Relaxed point defects in Sr10As2Se7 (Pnnm)

Each is one defect in a periodic cell, named by the atoms that it adds and removes. Nearby atoms may have rearranged, and its site needn't be the most stable one. Unless it was free, the lattice is the bulk crystal's, which may come from another functional.

One Se vacancy (As16Se55Sr80), relaxed in r2SCAN:
151
Lattice="0 0 8.8574 14.764 0 17.7148 0 37.1662 0" pbc="T T T"
Sr -0.001 0.001 0
Sr 0.675 3.773 2.215
Sr 0.619 14.737 2.213
As 0.706 25.272 2.214
Se 0.703 30.479 2.214
Se 2.662 4.721 4.429
Sr 1.445 7.467 4.429
Sr 1.311 11.178 4.429
Se 2.769 13.851 4.429
Sr 0.004 18.577 4.429
Se 1.356 21.376 4.429
Sr 2.59 24.258 4.429
Sr 2.675 31.523 4.429
Se 1.339 34.316 4.429
Se 2 0.95 6.643
Sr 0.675 3.773 6.642
Sr 4.792 5.685 6.643
As 2.938 9.272 6.644
Sr 4.701 12.916 6.641
Sr 0.619 14.737 6.645
Se 2.019 17.607 6.642
Sr 3.342 20.459 6.644
Se 4.72 23.297 6.643
As 0.706 25.272 6.643
Sr 2.316 27.816 6.643
Se 0.703 30.479 6.643
Se 4.622 32.45 6.643
Sr 3.364 35.296 6.643
Sr 4.04 1.887 8.857
Se 2.661 4.721 8.857
As 6.674 6.679 8.857
Sr 1.452 7.471 8.857
Sr 5.1 9.251 8.857
Sr 1.32 11.18 8.857
Se 2.772 13.857 8.857
Sr 4.02 16.703 8.857
Sr 0.003 18.576 8.857
Se 5.383 19.525 8.857
Se 1.355 21.376 8.857
Sr 6.71 22.35 8.857
Sr 2.59 24.258 8.857
As 4.447 27.85 8.857
Sr 2.676 31.523 8.857
Sr 6.762 33.331 8.857
Se 1.339 34.315 8.857
Se 5.364 36.202 8.857
Sr 7.379 0.005 11.072
Se 2 0.95 11.072
Se 6.027 2.802 11.073
Sr 4.792 5.685 11.072
Sr 8.683 7.41 11.064
As 2.938 9.272 11.071
Sr 8.821 11.117 11.084
Sr 4.701 12.916 11.074
Se 6.044 15.719 11.065
Se 2.019 17.607 11.072
Sr 7.384 18.583 11.073
Sr 3.342 20.459 11.071
Se 8.727 21.433 11.072
Se 4.72 23.297 11.072
Sr 5.94 26.043 11.072
Sr 2.316 27.816 11.072
Sr 6.066 29.771 11.072
Se 4.622 32.45 11.072
Se 8.732 34.37 11.072
Sr 3.364 35.296 11.072
Se 9.394 0.972 13.286
Sr 4.04 1.885 13.286
Sr 7.997 3.846 13.286
As 6.678 6.699 13.286
Sr 5.078 9.249 13.286
As 10.314 9.33 13.286
Se 6.685 11.921 13.286
Sr 8.057 14.814 13.286
Sr 4.02 16.701 13.286
Se 9.388 17.635 13.286
Se 5.382 19.523 13.286
Sr 10.751 20.454 13.286
Sr 6.71 22.35 13.286
Se 8.088 25.267 13.286
As 4.447 27.85 13.286
Sr 9.697 27.932 13.286
As 8.084 30.474 13.286
Sr 6.762 33.331 13.286
Sr 10.72 35.288 13.286
Se 5.365 36.2 13.286
Sr 7.379 0.005 15.5
Sr 11.394 1.877 15.499
Se 6.027 2.802 15.499
Se 10.137 4.728 15.501
Sr 8.683 7.41 15.508
Sr 12.444 9.349 15.503
Sr 8.821 11.117 15.488
Se 10.041 13.866 15.503
Se 6.044 15.719 15.507
Sr 11.43 16.698 15.498
Sr 7.384 18.583 15.499
Se 12.753 19.546 15.5
Se 8.727 21.433 15.5
Sr 10.064 24.229 15.5
Sr 5.94 26.043 15.501
As 11.828 27.891 15.5
Sr 6.066 29.771 15.5
Sr 9.966 31.492 15.5
Se 8.732 34.37 15.5
Se 12.758 36.222 15.5
Se 9.396 0.97 17.715
Se 13.422 2.849 17.715
Sr 7.997 3.839 17.715
Sr 12.093 5.631 17.715
As 10.299 9.361 17.715
Sr 12.167 12.89 17.715
Sr 8.076 14.844 17.715
Se 13.413 15.775 17.715
Se 9.39 17.64 17.715
Sr 10.753 20.457 17.715
Se 12.009 23.298 17.715
Se 8.088 25.267 17.715
Sr 13.452 25.977 17.715
Sr 9.697 27.932 17.715
Sr 13.319 29.703 17.715
As 8.084 30.474 17.715
Se 12.098 32.448 17.715
Sr 10.72 35.287 17.715
Sr 11.394 1.877 19.93
Se 10.137 4.728 19.928
Se 14.056 6.689 19.928
Sr 12.444 9.349 19.927
As 14.059 11.886 19.928
Se 10.041 13.866 19.926
Sr 11.43 16.698 19.931
Se 12.753 19.546 19.929
Sr 14.15 22.417 19.929
Sr 10.064 24.229 19.929
As 11.828 27.891 19.929
Sr 9.966 31.492 19.929
Sr 14.086 33.399 19.929
Se 12.758 36.222 19.929
Sr 14.762 0.004 22.144
Se 13.419 2.856 22.144
Sr 12.084 5.648 22.144
Sr 12.177 12.898 22.144
Se 13.416 15.777 22.144
Se 12.009 23.297 22.144
Sr 13.452 25.976 22.144
Sr 13.319 29.703 22.144
Se 12.098 32.448 22.144
Se 14.056 6.689 24.359
As 14.059 11.886 24.359
Sr 14.15 22.417 24.358
Sr 14.086 33.399 24.358
